Relaxed surfaces of Ni29Al5P5 (Pmmm)

Miller indices refer to the conventional cell with roughly a = 3.6 Å, b = 3.6 Å, c = 34.3 Å. A slab's termination, or an adsorbate's site, needn't be the most stable one. Unless it was free, the lattice is the bulk crystal's, which may come from another functional.

A (001) slab (10 Al, 58 Ni and 10 P atoms), relaxed in RPBE:
78
Lattice="5.1342 0 0 0.0018 5.1342 0 0 0 48.8774" pbc="T T F"
P 1.284 1.284 7.229
Ni 2.599 2.598 8.358
Ni 5.104 2.598 8.371
Ni 2.6 5.103 8.371
Ni 5.105 5.103 8.358
Ni 1.284 1.284 10.097
Ni 3.851 1.284 10.084
Ni 1.285 3.851 10.084
Ni 3.852 3.851 10.131
Ni 0.007 0.007 11.861
Al 2.562 0.005 11.882
Al 0.006 2.562 11.882
Ni 2.561 2.56 11.861
Ni 1.284 1.284 13.692
Ni 3.851 1.284 13.686
Ni 1.285 3.851 13.686
Ni 3.852 3.851 13.678
P 2.57 2.569 15.011
P 5.134 5.133 15.011
Ni 1.284 1.284 16.344
Ni 3.851 1.284 16.345
Ni 1.285 3.851 16.345
Ni 3.852 3.851 16.344
Ni 0 0 18.158
Al 2.567 0 18.153
Al 0.001 2.567 18.153
Ni 2.568 2.567 18.158
Ni 1.284 1.284 19.968
Ni 3.851 1.284 19.968
Ni 1.285 3.851 19.968
Ni 3.852 3.851 19.968
P 0 0 21.297
P 2.568 2.567 21.297
Ni 1.284 1.284 22.627
Ni 3.851 1.284 22.627
Ni 1.285 3.851 22.627
Ni 3.852 3.851 22.627
Ni 0 0 24.439
Al 2.567 0 24.439
Al 0.001 2.567 24.439
Ni 2.568 2.567 24.439
Ni 1.284 1.284 26.251
Ni 3.851 1.284 26.25
Ni 1.285 3.851 26.25
Ni 3.852 3.851 26.25
P 0 0 27.581
P 2.568 2.567 27.581
Ni 1.284 1.284 28.909
Ni 3.851 1.284 28.909
Ni 1.285 3.851 28.909
Ni 3.852 3.851 28.909
Ni 0 0 30.719
Al 2.567 0 30.724
Al 0.001 2.567 30.724
Ni 2.568 2.567 30.719
Ni 1.284 1.284 32.534
Ni 3.851 1.284 32.533
Ni 1.285 3.851 32.533
Ni 3.852 3.851 32.533
P 0.002 0.002 33.867
P 2.566 2.566 33.867
Ni 1.284 1.284 35.2
Ni 3.851 1.284 35.192
Ni 1.285 3.851 35.192
Ni 3.852 3.851 35.186
Ni 2.575 2.574 37.016
Al 5.13 2.572 36.995
Al 2.574 5.129 36.995
Ni 5.129 5.127 37.016
Ni 1.284 1.284 38.747
Ni 3.851 1.284 38.793
Ni 1.285 3.851 38.793
Ni 3.852 3.851 38.78
Ni 0.031 0.031 40.52
Ni 2.536 0.031 40.507
Ni 0.032 2.536 40.507
Ni 2.537 2.536 40.52
P 3.852 3.851 41.648

A (001) slab with N added as an adsorbate (10 Al, 1 N, 58 Ni and 10 P atoms), relaxed in RPBE with the first 69 atoms held:
79
Lattice="5.1342 0 0 0.0018 5.1342 0 0 0 48.8774" pbc="T T F"
P 1.284 1.284 5.979
Ni 2.599 2.598 7.108
Ni 5.104 2.598 7.121
Ni 2.6 5.103 7.121
Ni 5.105 5.103 7.108
Ni 1.284 1.284 8.847
Ni 3.851 1.284 8.834
Ni 1.285 3.851 8.834
Ni 3.852 3.851 8.881
Ni 0.007 0.007 10.611
Al 2.562 0.005 10.632
Al 0.006 2.562 10.632
Ni 2.561 2.56 10.611
Ni 1.284 1.284 12.442
Ni 3.851 1.284 12.436
Ni 1.285 3.851 12.436
Ni 3.852 3.851 12.428
P 2.57 2.569 13.761
P 5.134 5.133 13.761
Ni 1.284 1.284 15.094
Ni 3.851 1.284 15.095
Ni 1.285 3.851 15.095
Ni 3.852 3.851 15.094
Ni 0 0 16.908
Al 2.567 0 16.903
Al 0.001 2.567 16.903
Ni 2.568 2.567 16.908
Ni 1.284 1.284 18.718
Ni 3.851 1.284 18.718
Ni 1.285 3.851 18.718
Ni 3.852 3.851 18.718
P 0 0 20.047
P 2.568 2.567 20.047
Ni 1.284 1.284 21.377
Ni 3.851 1.284 21.377
Ni 1.285 3.851 21.377
Ni 3.852 3.851 21.377
Ni 0 0 23.189
Al 2.567 0 23.189
Al 0.001 2.567 23.189
Ni 2.568 2.567 23.189
Ni 1.284 1.284 25.001
Ni 3.851 1.284 25
Ni 1.285 3.851 25
Ni 3.852 3.851 25
P 0 0 26.331
P 2.568 2.567 26.331
Ni 1.284 1.284 27.659
Ni 3.851 1.284 27.659
Ni 1.285 3.851 27.659
Ni 3.852 3.851 27.659
Ni 0 0 29.469
Al 2.567 0 29.474
Al 0.001 2.567 29.474
Ni 2.568 2.567 29.469
Ni 1.284 1.284 31.284
Ni 3.851 1.284 31.283
Ni 1.285 3.851 31.283
Ni 3.852 3.851 31.283
P 0.002 0.002 32.617
P 2.566 2.566 32.617
Ni 1.284 1.284 33.95
Ni 3.851 1.284 33.942
Ni 1.285 3.851 33.942
Ni 3.852 3.851 33.936
Al 5.13 2.572 35.745
Al 2.574 5.129 35.745
Ni 2.575 2.574 35.766
Ni 5.129 5.127 35.766
Ni 1.284 1.284 37.544
Ni 3.851 1.284 37.501
Ni 1.285 3.851 37.501
Ni 3.852 3.851 37.545
Ni 2.584 2.583 39.339
Ni 5.114 2.588 39.345
Ni 2.59 5.113 39.345
Ni 5.12 5.118 39.339
N 1.284 1.284 39.49
P 3.852 3.851 40.636

A (001) slab with O added as an adsorbate (10 Al, 58 Ni, 1 O and 10 P atoms), relaxed in RPBE with the first 69 atoms held:
79
Lattice="5.1342 0 0 0.0018 5.1342 0 0 0 48.8774" pbc="T T F"
P 1.284 1.284 5.979
Ni 2.599 2.598 7.108
Ni 5.104 2.598 7.121
Ni 2.6 5.103 7.121
Ni 5.105 5.103 7.108
Ni 1.284 1.284 8.847
Ni 3.851 1.284 8.834
Ni 1.285 3.851 8.834
Ni 3.852 3.851 8.881
Ni 0.007 0.007 10.611
Al 2.562 0.005 10.632
Al 0.006 2.562 10.632
Ni 2.561 2.56 10.611
Ni 1.284 1.284 12.442
Ni 3.851 1.284 12.436
Ni 1.285 3.851 12.436
Ni 3.852 3.851 12.428
P 2.57 2.569 13.761
P 5.134 5.133 13.761
Ni 1.284 1.284 15.094
Ni 3.851 1.284 15.095
Ni 1.285 3.851 15.095
Ni 3.852 3.851 15.094
Ni 0 0 16.908
Al 2.567 0 16.903
Al 0.001 2.567 16.903
Ni 2.568 2.567 16.908
Ni 1.284 1.284 18.718
Ni 3.851 1.284 18.718
Ni 1.285 3.851 18.718
Ni 3.852 3.851 18.718
P 0 0 20.047
P 2.568 2.567 20.047
Ni 1.284 1.284 21.377
Ni 3.851 1.284 21.377
Ni 1.285 3.851 21.377
Ni 3.852 3.851 21.377
Ni 0 0 23.189
Al 2.567 0 23.189
Al 0.001 2.567 23.189
Ni 2.568 2.567 23.189
Ni 1.284 1.284 25.001
Ni 3.851 1.284 25
Ni 1.285 3.851 25
Ni 3.852 3.851 25
P 0 0 26.331
P 2.568 2.567 26.331
Ni 1.284 1.284 27.659
Ni 3.851 1.284 27.659
Ni 1.285 3.851 27.659
Ni 3.852 3.851 27.659
Ni 0 0 29.469
Al 2.567 0 29.474
Al 0.001 2.567 29.474
Ni 2.568 2.567 29.469
Ni 1.284 1.284 31.284
Ni 3.851 1.284 31.283
Ni 1.285 3.851 31.283
Ni 3.852 3.851 31.283
P 0.002 0.002 32.617
P 2.566 2.566 32.617
Ni 1.284 1.284 33.95
Ni 3.851 1.284 33.942
Ni 1.285 3.851 33.942
Ni 3.852 3.851 33.936
Al 5.13 2.572 35.745
Al 2.574 5.129 35.745
Ni 2.575 2.574 35.766
Ni 5.129 5.127 35.766
Ni 1.284 1.283 37.427
Ni 3.851 1.284 37.515
Ni 1.285 3.85 37.515
Ni 3.852 3.851 37.621
Ni 0.041 0.041 39.323
Ni 2.538 0.029 39.301
Ni 0.029 2.539 39.302
Ni 2.527 2.526 39.323
O 1.284 1.284 40.125
P 3.852 3.851 40.425

A (001) slab with O added as an adsorbate (10 Al, 58 Ni, 1 O and 10 P atoms), relaxed in RPBE with the first 69 atoms held:
79
Lattice="5.1342 0 0 0.0018 5.1342 0 0 0 48.8774" pbc="T T F"
P 1.284 1.284 5.979
Ni 2.599 2.598 7.108
Ni 5.104 2.598 7.121
Ni 2.6 5.103 7.121
Ni 5.105 5.103 7.108
Ni 1.284 1.284 8.847
Ni 3.851 1.284 8.834
Ni 1.285 3.851 8.834
Ni 3.852 3.851 8.881
Ni 0.007 0.007 10.611
Al 2.562 0.005 10.632
Al 0.006 2.562 10.632
Ni 2.561 2.56 10.611
Ni 1.284 1.284 12.442
Ni 3.851 1.284 12.436
Ni 1.285 3.851 12.436
Ni 3.852 3.851 12.428
P 2.57 2.569 13.761
P 5.134 5.133 13.761
Ni 1.284 1.284 15.094
Ni 3.851 1.284 15.095
Ni 1.285 3.851 15.095
Ni 3.852 3.851 15.094
Ni 0 0 16.908
Al 2.567 0 16.903
Al 0.001 2.567 16.903
Ni 2.568 2.567 16.908
Ni 1.284 1.284 18.718
Ni 3.851 1.284 18.718
Ni 1.285 3.851 18.718
Ni 3.852 3.851 18.718
P 0 0 20.047
P 2.568 2.567 20.047
Ni 1.284 1.284 21.377
Ni 3.851 1.284 21.377
Ni 1.285 3.851 21.377
Ni 3.852 3.851 21.377
Ni 0 0 23.189
Al 2.567 0 23.189
Al 0.001 2.567 23.189
Ni 2.568 2.567 23.189
Ni 1.284 1.284 25.001
Ni 3.851 1.284 25
Ni 1.285 3.851 25
Ni 3.852 3.851 25
P 0 0 26.331
P 2.568 2.567 26.331
Ni 1.284 1.284 27.659
Ni 3.851 1.284 27.659
Ni 1.285 3.851 27.659
Ni 3.852 3.851 27.659
Ni 0 0 29.469
Al 2.567 0 29.474
Al 0.001 2.567 29.474
Ni 2.568 2.567 29.469
Ni 1.284 1.284 31.284
Ni 3.851 1.284 31.283
Ni 1.285 3.851 31.283
Ni 3.852 3.851 31.283
P 0.002 0.002 32.617
P 2.566 2.566 32.617
Ni 1.284 1.284 33.95
Ni 3.851 1.284 33.942
Ni 1.285 3.851 33.942
Ni 3.852 3.851 33.936
Al 5.13 2.572 35.745
Al 2.574 5.129 35.745
Ni 2.575 2.574 35.766
Ni 5.129 5.127 35.766
Ni 1.284 1.284 37.533
Ni 3.851 1.284 37.541
Ni 1.285 3.851 37.541
Ni 3.852 3.851 37.518
Ni 0.001 0.001 39.257
Ni 2.561 0.007 39.252
Ni 0.007 2.561 39.252
Ni 2.567 2.566 39.257
P 3.852 3.851 40.535
O 3.852 3.851 42.036
